Relaxed structures from a DFT study of an N dangling bond (backed by two Si) near the interface of nitrided SiO2 on Si(001)

They can include metastable forms and reference structures, such as a clean host or a free molecule. Learned potentials proposed many of the starting structures, and made any amorphous part.

A reaction's end (H5N9O79Si169, charge -1, net moment 1 μB), relaxed in r2SCAN:
262
Lattice="12.1738 0 0 0 12.1738 0 0.1774 0.0424 29.7856" pbc="T T T"
O 0.775 5.786 0.129
O 4.849 9.811 0.181
Si 1.59 0.279 0.331
O 7.142 2.92 0.258
Si 10.665 11.704 0.304
Si 8.757 3.104 0.485
H 7.063 0.641 0.602
Si 5.87 1.968 0.588
Si 4.052 5.36 0.577
Si 10.769 7.894 0.596
Si 6.368 10.311 0.571
O 1.283 3.427 0.653
Si 8.5 6.994 0.739
Si 3.4 9.265 0.733
Si 0.088 6.355 1.548
Si 9.745 1.27 1.675
Si 1.407 2.199 1.728
Si 10.945 9.887 1.816
Si 6.192 0.045 1.92
Si 4.877 3.631 1.923
Si 8.646 4.969 1.892
Si 3.759 7.278 1.885
Si 7.347 8.628 1.915
Si 2.406 10.943 1.956
Si 11.615 1.841 3.058
Si 10.578 5.456 3.097
Si 1.842 6.752 3.129
Si 8.046 0.631 3.22
Si 3.078 2.955 3.241
Si 6.759 4.325 3.198
Si 9.167 9.286 3.245
Si 0.595 10.303 3.249
Si 5.559 7.908 3.25
Si 4.246 11.646 3.264
Si 0.026 0.038 4.511
Si 7.385 2.478 4.54
Si 11.063 3.644 4.508
Si 2.433 4.872 4.48
Si 9.863 7.335 4.451
Si 6.155 6.098 4.605
Si 1.258 8.508 4.588
Si 4.901 9.767 4.552
Si 3.706 1.235 4.674
Si 8.578 11.032 4.657
Si 1.835 0.621 5.938
Si 5.574 1.86 5.943
Si 9.216 3.083 5.889
Si 0.664 4.271 5.908
Si 4.272 5.482 5.879
Si 8.031 6.725 5.871
Si 11.607 7.922 5.924
Si 3.096 9.136 5.922
Si 6.721 10.382 5.933
Si 10.431 11.617 5.955
Si 6.141 0.024 7.303
Si 9.808 1.27 7.285
Si 1.265 2.465 7.29
Si 4.915 3.687 7.276
Si 8.606 4.91 7.263
Si 0.049 6.098 7.275
Si 3.694 7.3 7.273
Si 7.373 8.537 7.252
Si 11.022 9.758 7.286
Si 2.471 10.959 7.278
Si 7.984 0.63 8.634
Si 3.093 3.069 8.646
Si 6.754 4.313 8.619
Si 10.412 5.516 8.649
Si 1.873 6.706 8.647
Si 5.538 7.914 8.616
Si 9.183 9.154 8.634
Si 4.299 11.582 8.636
Si 11.622 1.869 8.656
Si 0.672 10.34 8.657
Si 0.064 0.014 9.98
Si 3.685 1.232 9.989
Si 7.368 2.469 9.961
Si 11.032 3.705 10.006
Si 2.506 4.901 10.025
Si 6.152 6.123 10.019
Si 9.789 7.337 10.018
Si 1.262 8.514 10.033
Si 4.901 9.736 9.983
Si 8.578 10.972 9.997
Si 5.53 1.856 11.297
Si 9.193 3.096 11.321
Si 6.731 10.347 11.329
Si 10.424 11.571 11.335
Si 1.872 0.606 11.366
Si 0.683 4.288 11.382
Si 4.327 5.543 11.404
Si 7.973 6.723 11.397
Si 11.601 7.934 11.405
Si 3.087 9.128 11.391
Si 9.84 1.263 12.621
Si 6.083 12.185 12.633
Si 1.311 2.445 12.716
Si 4.986 3.678 12.681
Si 8.588 4.875 12.744
Si 7.34 8.556 12.745
Si 2.424 10.942 12.749
Si 12.219 6.096 12.756
Si 3.712 7.36 12.828
Si 10.998 9.78 12.762
Si 7.961 0.663 13.852
Si 11.648 1.818 14.044
Si 3.188 3.058 14.02
Si 4.271 11.561 14.04
Si 6.772 4.255 14.113
Si 10.417 5.42 14.126
Si 1.828 6.736 14.148
Si 9.159 9.185 14.1
Si 5.568 7.981 14.199
Si 0.613 10.358 14.196
Si 8.528 11.136 15.307
Si 3.756 1.23 15.384
Si 7.411 2.363 15.359
Si 2.523 4.844 15.371
Si 9.789 7.29 15.379
Si 12.187 0.053 15.533
Si 11.043 3.571 15.494
Si 6.166 6.05 15.501
Si 1.18 8.526 15.6
Si 4.96 9.887 15.555
Si 5.757 1.287 16.625
Si 1.865 0.918 16.744
Si 9.364 2.416 16.677
Si 0.879 3.871 16.714
Si 4.171 5.823 16.73
Si 7.935 6.973 16.732
Si 6.619 11.229 16.699
Si 10.114 12.179 16.698
Si 3.186 8.895 16.809
Si 11.378 8.071 16.89
H 10.792 9.44 16.944
O 3.708 7.361 17.031
O 7.258 8.492 17.018
O 1.391 2.407 17.285
H 5.587 1.851 17.991
O 0.722 4.889 17.976
O 2.329 12.154 18.012
O 9.016 3.221 18.108
O 4.231 5.169 18.228
N 9.96 11.343 18.245
O 0.415 10.479 18.385
N 7.183 10.807 18.361
Si 7.043 9.102 18.523
N 3.008 9.49 18.451
Si 1.953 10.797 18.827
Si 8.412 6.688 19.033
O 5.568 8.725 19.025
Si 8.474 11.669 19.103
Si 11.192 7.469 19.249
Si 11.198 10.579 19.214
O 8.195 1.099 19.29
O 8.136 8.284 19.419
Si 8.381 2.703 19.514
Si 0.84 5.227 19.553
O 7.143 5.846 19.557
Si 4.073 8.743 19.616
Si 3.811 5.594 19.745
N 9.952 6.208 19.685
O 0.433 6.797 19.731
O 6.905 3.294 19.889
O 3.71 7.197 19.953
O 2.343 4.981 20.088
N 10.967 9.02 20.055
O 11.884 4.35 20.308
O 1.964 11.031 20.423
O 11.337 11.705 20.392
Si 6.549 4.734 20.562
O 8.76 11.148 20.615
Si 10.363 4.8 20.722
O 4.948 4.926 20.687
N 9.393 3.304 20.797
O 4.054 9.632 20.974
Si 10.087 11.673 21.431
Si 2.916 10.575 21.653
Si 10.732 9.011 21.799
O 7.338 4.996 21.952
O 9.825 0.902 22.081
Si 9.3 2.4 22.314
O 10.479 5.339 22.265
O 9.421 8.188 22.251
O 3.463 11.94 22.311
O 10.487 10.495 22.43
O 12.038 8.467 22.588
O 2.168 9.685 22.758
O 7.829 2.239 23.005
O 5.834 0.504 23.072
O 10.377 3.001 23.338
Si 7.046 5.64 23.412
O 5.445 5.53 23.48
Si 4.304 0.313 23.57
O 0.411 4.438 23.622
Si 10.975 4.481 23.561
O 7.437 7.207 23.558
Si 0.943 9.105 23.623
Si 8.744 8.164 23.742
Si 6.983 1.225 23.975
O 2.889 5.233 24.006
O 3.842 1.763 24.163
O 8.4 9.645 24.318
O 7.932 0.068 24.52
O 7.783 4.763 24.549
O 0.376 10.289 24.547
Si 4.363 5.424 24.647
O 1.413 7.909 24.599
Si 1.566 4.634 24.727
H 9.675 7.517 24.659
O 4.16 11.38 24.743
O 10.352 5.009 24.945
O 10.293 11.452 25.061
O 6.182 1.963 25.206
Si 8.734 11.007 25.168
Si 4.633 2.45 25.443
O 4.652 4.074 25.492
O 4.499 6.782 25.513
O 1.873 3.289 25.557
Si 8.952 4.586 25.677
Si 11.661 10.93 25.729
O 1.094 5.65 25.868
O 5.353 9.372 25.898
Si 0.88 7.221 25.968
O 11.484 7.427 26.235
Si 4.359 10.642 26.154
O 9.006 3.092 26.255
Si 5.252 7.85 26.478
O 0.358 12.057 26.481
O 2.973 9.991 26.716
O 8.362 10.798 26.709
O 6.723 7.332 26.813
N 3.775 2.033 26.897
O 8.695 5.628 26.866
O 11.26 9.873 26.875
Si 2.294 2.922 27.083
O 1.682 7.775 27.24
O 9.198 8.184 27.235
Si 10.791 8.41 27.314
O 4.849 11.732 27.257
O 10.815 1.548 27.418
Si 8.14 6.992 27.492
Si 9.316 2.188 27.611
Si 12.216 0.866 27.742
Si 2.854 8.732 27.741
O 1.172 2.009 27.755
O 4.281 7.945 27.776
Si 4.206 0.832 28.048
N 8.209 1.05 28.014
O 2.353 4.24 28.054
Si 8.407 11.606 28.142
O 9.576 3.336 28.795
O 11.328 8.108 28.797
O 2.924 0.361 28.938
O 9.837 11.206 28.927
O 7.294 10.724 28.985
O 5.263 1.49 29.064
O 7.942 6.796 29.072
H 5.144 5.62 29.21
N 0.182 0.106 29.326
O 2.542 9.172 29.251
Si 2.108 4.7 29.608

A reaction's end (H5N9O79Si169, charge -1, net moment 1 μB), relaxed in r2SCAN:
262
Lattice="12.1738 0 0 0 12.1738 0 0.1774 0.0424 29.7856" pbc="T T T"
O 0.75 5.762 0.13
O 4.863 9.845 0.155
O 7.217 2.59 0.288
Si 10.698 11.718 0.336
Si 1.615 0.285 0.37
Si 8.766 3.045 0.557
O 1.294 3.392 0.621
Si 4.035 5.375 0.551
Si 10.771 7.871 0.593
Si 6.362 10.358 0.609
Si 5.787 1.913 0.666
Si 8.492 6.994 0.73
Si 3.42 9.276 0.723
Si 0.073 6.332 1.562
Si 9.792 1.256 1.734
Si 1.413 2.204 1.747
Si 10.944 9.868 1.801
Si 4.859 3.66 1.905
Si 8.615 4.961 1.882
Si 3.759 7.286 1.871
Si 7.348 8.639 1.905
Si 6.108 0.033 1.997
Si 2.421 10.933 1.966
Si 11.646 1.842 3.097
Si 10.56 5.444 3.09
Si 1.839 6.751 3.119
Si 8.028 0.614 3.216
Si 3.079 2.969 3.248
Si 6.744 4.322 3.198
Si 5.556 7.915 3.242
Si 9.169 9.278 3.242
Si 0.594 10.299 3.24
Si 4.244 11.639 3.297
Si 9.855 7.323 4.448
Si 0.035 0.025 4.524
Si 7.381 2.472 4.534
Si 11.052 3.649 4.52
Si 2.434 4.882 4.483
Si 6.148 6.104 4.604
Si 1.251 8.502 4.581
Si 4.898 9.757 4.569
Si 3.701 1.245 4.686
Si 8.579 11.023 4.658
Si 5.573 1.861 5.949
Si 9.207 3.082 5.893
Si 0.662 4.277 5.909
Si 4.271 5.487 5.885
Si 8.023 6.725 5.876
Si 11.601 7.916 5.917
Si 3.084 9.132 5.928
Si 6.723 10.377 5.941
Si 1.836 0.619 5.951
Si 10.428 11.613 5.96
Si 6.14 0.022 7.303
Si 9.802 1.269 7.286
Si 1.261 2.469 7.29
Si 4.917 3.69 7.278
Si 8.598 4.908 7.261
Si 0.046 6.1 7.275
Si 3.692 7.302 7.276
Si 7.368 8.532 7.258
Si 11.017 9.751 7.282
Si 2.469 10.956 7.288
Si 7.981 0.63 8.636
Si 3.092 3.071 8.646
Si 6.752 4.315 8.622
Si 10.406 5.516 8.644
Si 1.869 6.707 8.648
Si 5.532 7.918 8.62
Si 9.181 9.149 8.633
Si 4.299 11.579 8.64
Si 11.617 1.871 8.656
Si 0.664 10.339 8.659
Si 12.231 0.015 9.981
Si 3.682 1.232 9.99
Si 7.365 2.471 9.965
Si 11.027 3.707 10.006
Si 2.505 4.903 10.025
Si 6.148 6.125 10.023
Si 9.786 7.335 10.021
Si 1.258 8.514 10.035
Si 4.897 9.736 9.992
Si 8.575 10.969 9.997
Si 5.527 1.856 11.298
Si 9.19 3.096 11.323
Si 6.729 10.347 11.332
Si 10.418 11.572 11.335
Si 1.868 0.607 11.364
Si 0.679 4.289 11.38
Si 4.325 5.546 11.404
Si 7.969 6.722 11.399
Si 11.598 7.933 11.406
Si 3.081 9.131 11.393
Si 9.836 1.264 12.622
Si 6.08 12.185 12.633
Si 1.308 2.447 12.714
Si 4.983 3.68 12.678
Si 8.585 4.876 12.743
Si 7.339 8.555 12.744
Si 12.216 6.096 12.756
Si 3.707 7.36 12.826
Si 10.995 9.781 12.76
Si 2.419 10.943 12.751
Si 7.957 0.666 13.856
Si 11.645 1.819 14.045
Si 3.187 3.059 14.019
Si 4.267 11.562 14.041
Si 6.767 4.253 14.111
Si 10.414 5.42 14.125
Si 1.825 6.736 14.149
Si 9.158 9.189 14.098
Si 5.564 7.982 14.195
Si 0.608 10.361 14.199
Si 8.525 11.137 15.311
Si 3.754 1.232 15.383
Si 7.407 2.366 15.365
Si 2.521 4.844 15.371
Si 9.786 7.293 15.374
Si 12.186 0.056 15.534
Si 11.042 3.573 15.494
Si 6.16 6.049 15.495
Si 1.18 8.527 15.598
Si 4.956 9.888 15.554
Si 5.752 1.287 16.629
Si 1.865 0.924 16.741
Si 9.366 2.416 16.673
Si 0.878 3.87 16.71
Si 4.169 5.824 16.728
Si 7.929 6.973 16.719
Si 6.613 11.23 16.699
Si 10.112 12.186 16.695
Si 3.186 8.893 16.805
Si 11.376 8.072 16.884
O 3.707 7.361 17.048
O 7.248 8.489 17.019
H 10.785 9.438 16.965
O 1.39 2.41 17.294
H 5.575 1.845 17.997
O 0.721 4.89 17.976
O 2.332 12.162 18.015
O 9.018 3.217 18.113
O 4.232 5.168 18.229
N 9.961 11.349 18.249
O 0.418 10.483 18.384
N 7.182 10.804 18.366
Si 7.043 9.1 18.522
N 3.01 9.494 18.451
Si 1.958 10.803 18.818
Si 8.412 6.685 19.014
O 5.571 8.722 19.04
Si 8.473 11.664 19.102
Si 11.195 7.466 19.235
Si 11.199 10.582 19.206
O 8.193 1.092 19.305
O 8.138 8.278 19.416
Si 8.379 2.696 19.511
Si 0.841 5.224 19.549
O 7.145 5.843 19.549
Si 4.071 8.741 19.612
Si 3.809 5.595 19.741
N 9.95 6.203 19.675
O 0.429 6.793 19.739
O 6.904 3.287 19.892
O 3.706 7.197 19.96
N 10.972 9.02 20.05
O 2.342 4.98 20.092
O 11.885 4.344 20.309
O 1.964 11.039 20.419
O 11.34 11.703 20.396
Si 6.546 4.733 20.546
O 8.761 11.146 20.62
Si 10.363 4.799 20.704
O 4.948 4.928 20.688
N 9.394 3.297 20.8
O 4.051 9.628 20.977
Si 10.089 11.67 21.427
Si 2.918 10.583 21.64
Si 10.743 9.012 21.784
O 7.341 4.989 21.941
O 9.826 0.892 22.101
O 9.436 8.182 22.245
Si 9.31 2.398 22.311
O 10.477 5.341 22.252
O 3.476 11.95 22.296
O 10.49 10.491 22.432
O 12.047 8.468 22.583
O 2.169 9.717 22.766
O 7.845 2.238 23.033
O 5.845 0.509 23.08
O 10.382 3.006 23.343
Si 7.051 5.642 23.389
Si 10.987 4.487 23.536
O 5.453 5.529 23.473
O 7.439 7.208 23.542
Si 4.307 0.322 23.556
O 0.422 4.44 23.604
Si 0.951 9.106 23.613
Si 8.749 8.158 23.723
Si 6.988 1.227 23.986
O 2.899 5.239 23.998
O 3.853 1.776 24.149
O 8.395 9.642 24.302
O 7.794 4.772 24.537
O 7.921 0.068 24.565
Si 4.371 5.431 24.637
O 1.436 7.909 24.584
O 0.368 10.269 24.56
Si 1.573 4.64 24.71
H 9.667 7.52 24.66
O 4.154 11.397 24.736
O 10.375 5.03 24.926
O 10.29 11.447 25.081
O 6.184 1.956 25.233
Si 8.736 10.989 25.153
Si 4.626 2.458 25.436
O 1.881 3.293 25.54
O 4.662 4.081 25.487
O 4.508 6.791 25.501
Si 8.973 4.63 25.647
Si 11.664 10.914 25.738
O 1.099 5.653 25.853
O 5.358 9.39 25.885
Si 0.898 7.226 25.951
Si 4.356 10.653 26.142
O 9.047 3.129 26.249
O 11.5 7.442 26.21
Si 5.26 7.864 26.461
O 0.357 12.049 26.484
O 2.976 10.002 26.708
O 8.365 10.756 26.705
O 6.738 7.353 26.786
N 3.77 2.043 26.892
O 8.707 5.641 26.856
O 11.257 9.876 26.9
Si 2.286 2.933 27.071
O 1.696 7.78 27.227
O 9.212 8.188 27.235
O 4.853 11.748 27.244
Si 10.81 8.396 27.314
O 10.793 1.478 27.462
Si 8.143 7.005 27.485
Si 9.391 2.256 27.583
O 1.146 2.022 27.721
Si 2.864 8.741 27.733
Si 12.241 0.839 27.76
N 8.228 1.039 27.849
H 7.262 1.341 27.807
O 4.294 7.959 27.76
Si 4.207 0.846 28.047
O 2.337 4.247 28.04
Si 8.442 11.541 28.123
O 9.539 3.304 28.828
O 11.343 8.075 28.788
O 9.865 11.325 28.891
O 2.941 0.41 28.959
O 5.344 1.481 29.004
O 7.294 10.84 29.02
O 7.929 6.8 29.056
H 5.114 5.609 29.168
O 2.558 9.19 29.238
N 0.211 0.105 29.338
Si 2.094 4.695 29.604

A reaction's end (H5N9O79Si169, charge -1, net moment 1 μB), relaxed in r2SCAN:
262
Lattice="12.1738 0 0 0 12.1738 0 0.1774 0.0424 29.7856" pbc="T T T"
O 0.742 5.784 0.109
O 4.855 9.842 0.149
Si 1.612 0.294 0.322
Si 10.695 11.687 0.286
Si 5.705 2.188 0.522
O 7.252 2.496 0.458
Si 8.805 3.028 0.539
Si 4.01 5.471 0.529
O 1.311 3.441 0.649
Si 10.771 7.88 0.584
Si 6.376 10.299 0.561
Si 8.505 6.979 0.718
Si 3.403 9.306 0.716
Si 0.069 6.34 1.546
H 5.491 1.016 1.551
Si 9.834 1.239 1.696
Si 1.428 2.203 1.715
Si 10.952 9.87 1.798
Si 4.835 3.801 1.918
Si 8.636 4.947 1.869
Si 3.74 7.335 1.889
Si 7.352 8.617 1.904
Si 2.408 10.958 1.959
Si 6.191 11.913 2.215
Si 11.667 1.823 3.084
Si 10.567 5.442 3.088
Si 1.83 6.742 3.118
Si 8.09 0.631 3.223
Si 3.088 2.951 3.226
Si 6.768 4.341 3.195
Si 5.561 7.909 3.249
Si 9.174 9.279 3.235
Si 0.6 10.285 3.24
Si 4.209 11.56 3.377
Si 9.86 7.321 4.443
Si 0.049 0.013 4.521
Si 7.38 2.474 4.524
Si 11.064 3.636 4.502
Si 2.445 4.868 4.473
Si 6.151 6.101 4.609
Si 1.251 8.49 4.586
Si 4.896 9.702 4.625
Si 3.715 1.241 4.683
Si 8.59 11.018 4.661
Si 1.845 0.614 5.947
Si 9.217 3.075 5.878
Si 0.669 4.265 5.901
Si 4.274 5.472 5.884
Si 8.032 6.723 5.874
Si 11.602 7.907 5.919
Si 6.734 10.371 5.947
Si 5.585 1.852 5.951
Si 3.071 9.097 5.962
Si 10.443 11.601 5.964
Si 6.148 0.013 7.31
Si 9.807 1.262 7.279
Si 1.267 2.46 7.289
Si 4.923 3.68 7.28
Si 8.607 4.9 7.256
Si 0.052 6.087 7.271
Si 3.691 7.271 7.298
Si 7.38 8.528 7.265
Si 11.029 9.741 7.29
Si 2.474 10.95 7.29
Si 7.99 0.622 8.636
Si 3.097 3.06 8.646
Si 6.761 4.306 8.62
Si 10.414 5.505 8.642
Si 5.54 7.907 8.621
Si 9.191 9.141 8.64
Si 4.304 11.571 8.642
Si 11.621 1.863 8.652
Si 1.867 6.686 8.659
Si 0.673 10.331 8.662
Si 3.686 1.223 9.99
Si 7.372 2.462 9.963
Si 11.032 3.697 10.005
Si 2.508 4.887 10.033
Si 6.156 6.115 10.021
Si 9.795 7.324 10.02
Si 1.265 8.505 10.037
Si 4.903 9.727 9.99
Si 8.582 10.963 9.998
Si 0.061 12.181 9.981
Si 5.532 1.849 11.297
Si 9.195 3.089 11.323
Si 6.734 10.339 11.33
Si 10.424 11.565 11.338
Si 1.871 0.599 11.364
Si 0.681 4.277 11.385
Si 4.331 5.536 11.405
Si 7.977 6.714 11.399
Si 11.605 7.925 11.408
Si 3.088 9.121 11.395
Si 9.84 1.256 12.623
Si 6.085 12.178 12.632
Si 1.311 2.436 12.717
Si 4.989 3.671 12.679
Si 8.59 4.868 12.745
Si 7.344 8.548 12.745
Si 2.424 10.935 12.749
Si 12.222 6.088 12.757
Si 3.715 7.352 12.828
Si 11 9.773 12.76
Si 7.961 0.658 13.854
Si 11.649 1.81 14.045
Si 3.19 3.051 14.017
Si 4.272 11.555 14.038
Si 6.773 4.248 14.113
Si 10.419 5.414 14.126
Si 1.831 6.729 14.147
Si 9.162 9.181 14.099
Si 5.571 7.976 14.198
Si 0.613 10.353 14.196
Si 8.529 11.131 15.308
Si 3.758 1.226 15.381
Si 7.411 2.358 15.362
Si 2.527 4.837 15.368
Si 9.791 7.287 15.376
Si 12.188 0.047 15.534
Si 11.046 3.565 15.493
Si 6.167 6.045 15.498
Si 1.183 8.52 15.598
Si 4.961 9.882 15.554
Si 5.755 1.282 16.627
Si 1.867 0.917 16.739
Si 9.367 2.41 16.673
Si 0.883 3.866 16.71
Si 4.173 5.818 16.727
Si 7.934 6.972 16.724
Si 6.619 11.226 16.698
Si 10.114 12.177 16.697
Si 3.188 8.888 16.805
Si 11.38 8.07 16.886
H 10.792 9.437 16.943
O 3.711 7.356 17.035
O 7.252 8.488 17.017
O 1.394 2.404 17.287
H 5.579 1.842 17.993
O 0.73 4.891 17.969
O 2.333 12.151 18.007
O 9.018 3.218 18.105
O 4.232 5.164 18.227
N 9.961 11.341 18.247
N 3.009 9.487 18.449
O 0.415 10.476 18.38
N 7.185 10.803 18.363
Si 7.043 9.099 18.522
Si 1.954 10.795 18.818
Si 8.413 6.685 19.02
O 5.569 8.724 19.033
Si 8.475 11.666 19.103
Si 11.194 7.468 19.241
Si 11.199 10.577 19.211
O 8.196 1.095 19.289
O 8.137 8.279 19.417
Si 8.382 2.699 19.508
Si 0.843 5.225 19.545
O 7.144 5.841 19.544
Si 4.072 8.74 19.614
Si 3.812 5.592 19.741
N 9.953 6.205 19.671
O 0.432 6.793 19.73
O 6.906 3.288 19.885
O 3.71 7.195 19.954
O 2.344 4.979 20.087
N 10.969 9.018 20.054
O 11.886 4.343 20.295
O 1.962 11.034 20.414
O 11.342 11.701 20.392
Si 6.549 4.732 20.548
O 8.762 11.153 20.619
Si 10.366 4.799 20.702
O 4.95 4.924 20.683
N 9.397 3.302 20.79
O 4.048 9.63 20.975
Si 10.092 11.675 21.429
Si 2.916 10.587 21.642
Si 10.736 9.013 21.795
O 7.34 4.995 21.938
O 9.843 0.905 22.086
O 10.484 5.348 22.242
Si 9.315 2.404 22.307
O 9.429 8.186 22.251
O 3.469 11.958 22.286
O 10.487 10.496 22.431
O 12.045 8.478 22.588
O 2.167 9.72 22.765
O 7.846 2.239 23.005
O 5.838 0.525 23.054
O 10.386 3.017 23.332
Si 7.047 5.648 23.391
Si 4.306 0.336 23.543
Si 10.983 4.499 23.538
O 5.447 5.533 23.465
O 7.426 7.218 23.534
O 0.419 4.454 23.603
Si 0.942 9.128 23.621
Si 8.736 8.168 23.731
Si 6.987 1.232 23.967
O 2.891 5.249 23.996
O 3.844 1.787 24.137
O 8.383 9.646 24.308
O 7.907 0.061 24.529
O 7.791 4.782 24.533
O 0.364 10.306 24.549
Si 4.366 5.439 24.632
O 1.425 7.935 24.596
Si 1.567 4.652 24.713
H 9.652 7.519 24.663
O 4.157 11.409 24.723
O 10.365 5.048 24.916
O 10.267 11.45 25.074
O 6.184 1.984 25.188
Si 8.709 10.999 25.174
Si 4.637 2.469 25.415
O 1.865 3.304 25.546
O 4.65 4.092 25.486
O 4.508 6.797 25.498
Si 8.97 4.621 25.65
Si 11.646 10.945 25.729
O 1.098 5.669 25.855
O 5.352 9.391 25.865
Si 0.887 7.241 25.957
Si 4.361 10.66 26.125
O 9.047 3.133 26.233
O 11.491 7.45 26.221
Si 5.259 7.872 26.455
O 0.323 12.097 26.467
O 2.976 10.015 26.696
O 8.337 10.763 26.714
O 8.704 5.658 26.842
O 6.732 7.366 26.796
N 3.78 2.048 26.871
O 11.277 9.89 26.888
Si 2.3 2.936 27.065
O 1.691 7.791 27.232
O 9.21 8.203 27.245
O 4.863 11.745 27.232
Si 10.805 8.424 27.313
O 10.845 1.639 27.482
Si 8.146 7.015 27.478
Si 9.313 2.219 27.586
Si 12.222 0.891 27.746
Si 2.86 8.757 27.723
O 1.209 2.004 27.758
O 4.289 7.974 27.754
N 8.213 1.062 27.894
Si 4.212 0.843 28.01
O 2.357 4.253 28.04
Si 8.418 11.638 28.11
O 9.462 3.354 28.807
O 11.346 8.107 28.789
O 2.968 0.374 28.945
O 9.851 11.249 28.898
O 5.297 1.523 29.006
O 7.303 10.835 29.026
O 7.93 6.8 29.054
H 5.128 5.678 29.174
O 2.55 9.204 29.231
N 0.21 0.102 29.314
Si 2.091 4.722 29.586
